Relaxed structures: Fm-3m K2SiF6(111) on P63/mmc BaNiO3(10-10)

2 cells of K2SiF6(111) on 2 of BaNiO3(10-10), with [10-1] along [1-210]; the film is strained by +0.5% and −1.6% in the plane and +0.6% along its normal. The learned potential PET-MAD placed the film on the substrate, for up to three pairs of terminations. DFT then relaxed up to 6 Å on each side of the interface, with the rest of the substrate held and the rest of the film rigid, and the same atoms of each slab alone.

The interface (20 Ba, 48 F, 16 K, 20 Ni, 60 O and 8 Si atoms), relaxed in r2SCAN+rVV10:
172
Lattice="0 5.6156 0 -9.5271 0 0 0 0 56" pbc="T T F"
O -5.953 0.001 7.519
O -1.189 0.001 7.519
Ba -5.957 2.812 7.527
Ba -1.194 2.812 7.527
O -8.333 1.274 8.248
O -3.569 1.274 8.248
O -8.333 4.341 8.249
O -3.57 4.341 8.249
Ni -9.518 0.002 8.93
Ni -7.149 0.001 8.931
Ni -4.755 0.002 8.93
Ni -2.386 0.001 8.931
O -5.951 1.259 9.662
O -1.187 1.259 9.662
O -5.951 4.358 9.661
O -1.188 4.358 9.661
O -8.332 0.002 10.398
O -3.568 0.002 10.398
Ba -8.339 2.808 10.638
Ba -3.576 2.808 10.638
Ba -5.954 0 12.235
Ba -1.191 0 12.235
O -5.954 2.808 12.414
O -1.191 2.808 12.414
O -8.336 1.559 13.135
O -3.573 1.559 13.135
O -8.336 4.057 13.135
O -3.573 4.057 13.135
Ni -7.145 2.808 13.856
Ni -4.763 2.808 13.856
Ni -2.382 2.808 13.856
Ni 0 2.808 13.856
O -5.954 1.559 14.577
O -1.191 1.559 14.577
O -5.954 4.057 14.577
O -1.191 4.057 14.577
O -8.336 2.808 15.298
O -3.573 2.808 15.298
Ba -8.336 0 15.477
Ba -3.573 0 15.477
Ba -5.954 2.808 17.098
Ba -1.191 2.808 17.098
O -5.954 0 17.277
O -1.191 0 17.277
O -8.336 1.249 17.998
O -3.573 1.249 17.998
O -8.336 4.367 17.998
O -3.573 4.367 17.998
Ni -7.145 0 18.719
Ni -4.763 0 18.719
Ni -2.382 0 18.719
Ni 0 0 18.719
O -5.954 1.249 19.44
O -1.191 1.249 19.44
O -5.954 4.367 19.44
O -1.191 4.367 19.44
O -8.336 0 20.161
O -3.573 0 20.161
Ba -8.336 2.808 20.34
Ba -3.573 2.808 20.34
Ba -5.954 0 21.961
Ba -1.191 0 21.961
O -5.954 2.808 22.14
O -1.191 2.808 22.14
O -8.336 1.559 22.861
O -3.573 1.559 22.861
O -8.336 4.057 22.861
O -3.573 4.057 22.861
Ni -7.145 2.808 23.582
Ni -4.763 2.808 23.582
Ni -2.382 2.808 23.582
Ni 0 2.808 23.582
O -5.954 1.559 24.303
O -1.191 1.559 24.303
O -5.954 4.057 24.303
O -1.191 4.057 24.303
O -8.336 2.808 25.024
O -3.573 2.808 25.024
Ba -8.348 0 25.225
Ba -3.569 0 25.231
Ba -5.946 2.808 26.785
Ba -1.212 2.808 26.834
O -5.967 0 26.995
O -1.22 0 27.054
O -8.357 1.242 27.735
O -8.357 4.373 27.735
O -3.59 1.252 27.763
O -3.59 4.364 27.763
Ni -7.16 0 28.452
Ni -4.787 0 28.461
Ni -2.397 0 28.51
Ni -0.026 0 28.498
O -5.974 1.262 29.174
O -1.209 1.265 29.2
O -5.974 4.354 29.174
O -1.209 4.35 29.201
O -8.32 0 29.873
O -3.635 0 29.887
Ba -8.264 2.808 29.879
Ba -3.661 2.808 29.965
K -5.916 0.001 31.679
F -6.077 2.809 32.293
F -3.362 1.242 32.513
F -8.153 1.62 32.482
F -8.153 3.998 32.482
F -3.362 4.378 32.513
F -1.289 0.002 32.552
K -1.092 2.81 32.568
Si -7.365 2.809 33.413
Si -2.687 0.002 33.47
F -6.629 1.61 34.324
F -6.629 4.008 34.325
F -4.059 0.002 34.437
F -1.995 1.201 34.483
F -8.696 2.809 34.482
F -1.995 4.419 34.483
K -8.937 0.001 34.62
K -4.232 2.809 34.663
K -2.64 0.006 36.916
K -7.404 2.814 36.916
F -7.601 0.015 37.086
F -0.131 1.197 37.087
F -4.912 1.612 37.087
F -2.837 2.822 37.086
F -4.895 4.005 37.087
F -0.148 4.42 37.087
Si -8.978 0.003 38.072
Si -4.215 2.811 38.072
F -8.28 1.202 39.056
F -3.534 1.617 39.057
F -5.593 2.801 39.056
F -3.516 4.01 39.056
F -8.297 4.425 39.057
F -0.829 5.609 39.056
K -5.79 0.001 39.229
K -1.027 2.809 39.229
K -8.992 0.006 41.507
K -4.228 2.814 41.507
F -4.425 0.015 41.678
F -6.482 1.197 41.678
F -1.736 1.612 41.679
F -9.189 2.822 41.678
F -1.719 4.005 41.678
F -6.499 4.42 41.679
Si -5.802 0.003 42.663
Si -1.039 2.811 42.663
F -5.104 1.202 43.648
F -0.358 1.617 43.648
F -2.417 2.801 43.648
F -0.34 4.01 43.648
F -5.122 4.425 43.648
F -7.181 5.609 43.648
K -2.615 0.001 43.821
K -7.378 2.809 43.821
K -5.807 0.002 46.105
K -1.044 2.809 46.105
F -1.237 0.005 46.335
F -3.306 1.2 46.337
F -8.068 1.615 46.332
F -6 2.813 46.335
F -8.07 4.008 46.337
F -3.304 4.422 46.332
Si -2.615 0.002 47.328
Si -7.378 2.81 47.328
F -1.92 1.206 48.289
F -6.683 1.601 48.282
F -8.768 2.807 48.284
F -6.683 4.013 48.289
F -1.919 4.409 48.282
F -4.005 5.615 48.284
K -8.949 0.001 48.41
K -4.186 2.809 48.41

The strained slab of Fm-3m K2SiF6(111) alone (48 F, 16 K and 8 Si atoms), relaxed in r2SCAN+rVV10:
72
Lattice="0 5.6156 0 -9.5271 0 0 0 0 30.24" pbc="T T F"
K -5.81 0.007 7.104
K -1.047 2.815 7.104
F -1.227 0.008 7.218
F -3.314 1.216 7.219
F -8.078 1.607 7.219
F -5.991 2.815 7.218
F -8.077 4.023 7.219
F -3.314 4.415 7.219
Si -2.617 0.007 8.173
Si -7.38 2.815 8.173
F -3.995 0.007 9.17
F -1.926 1.205 9.17
F -6.69 1.617 9.169
F -8.759 2.815 9.171
F -6.689 4.012 9.17
F -1.927 4.425 9.169
K -8.95 0.006 9.383
K -4.186 2.814 9.384
K -2.612 0.011 11.667
K -7.376 2.818 11.667
F -7.573 0.019 11.838
F -0.103 1.202 11.838
F -4.884 1.617 11.839
F -2.809 2.827 11.838
F -4.867 4.009 11.838
F -0.12 4.424 11.839
Si -8.95 0.008 12.823
Si -4.187 2.816 12.823
F -8.252 1.207 13.808
F -3.506 1.622 13.808
F -5.565 2.806 13.808
F -3.488 4.015 13.808
F -8.27 4.43 13.808
F -0.801 5.614 13.808
K -5.763 0.006 13.98
K -0.999 2.814 13.98
K -8.964 0.011 16.259
K -4.2 2.818 16.259
F -4.397 0.019 16.429
F -6.455 1.202 16.43
F -1.708 1.617 16.431
F -9.161 2.827 16.429
F -1.691 4.009 16.43
F -6.472 4.424 16.431
Si -5.775 0.008 17.415
Si -1.011 2.816 17.415
F -5.076 1.207 18.4
F -0.33 1.622 18.4
F -2.389 2.806 18.399
F -0.313 4.015 18.4
F -5.094 4.43 18.4
F -7.153 5.614 18.399
K -2.587 0.006 18.572
K -7.351 2.814 18.572
K -5.779 0.006 20.857
K -1.016 2.814 20.857
F -1.209 0.01 21.086
F -3.278 1.205 21.089
F -8.04 1.619 21.083
F -5.973 2.817 21.086
F -8.042 4.013 21.089
F -3.276 4.427 21.083
Si -2.587 0.007 22.079
Si -7.351 2.815 22.079
F -3.977 0.004 23.036
F -1.892 1.21 23.04
F -6.655 1.606 23.034
F -8.741 2.812 23.036
F -6.656 4.018 23.04
F -1.891 4.414 23.034
K -8.921 0.006 23.162
K -4.158 2.813 23.162
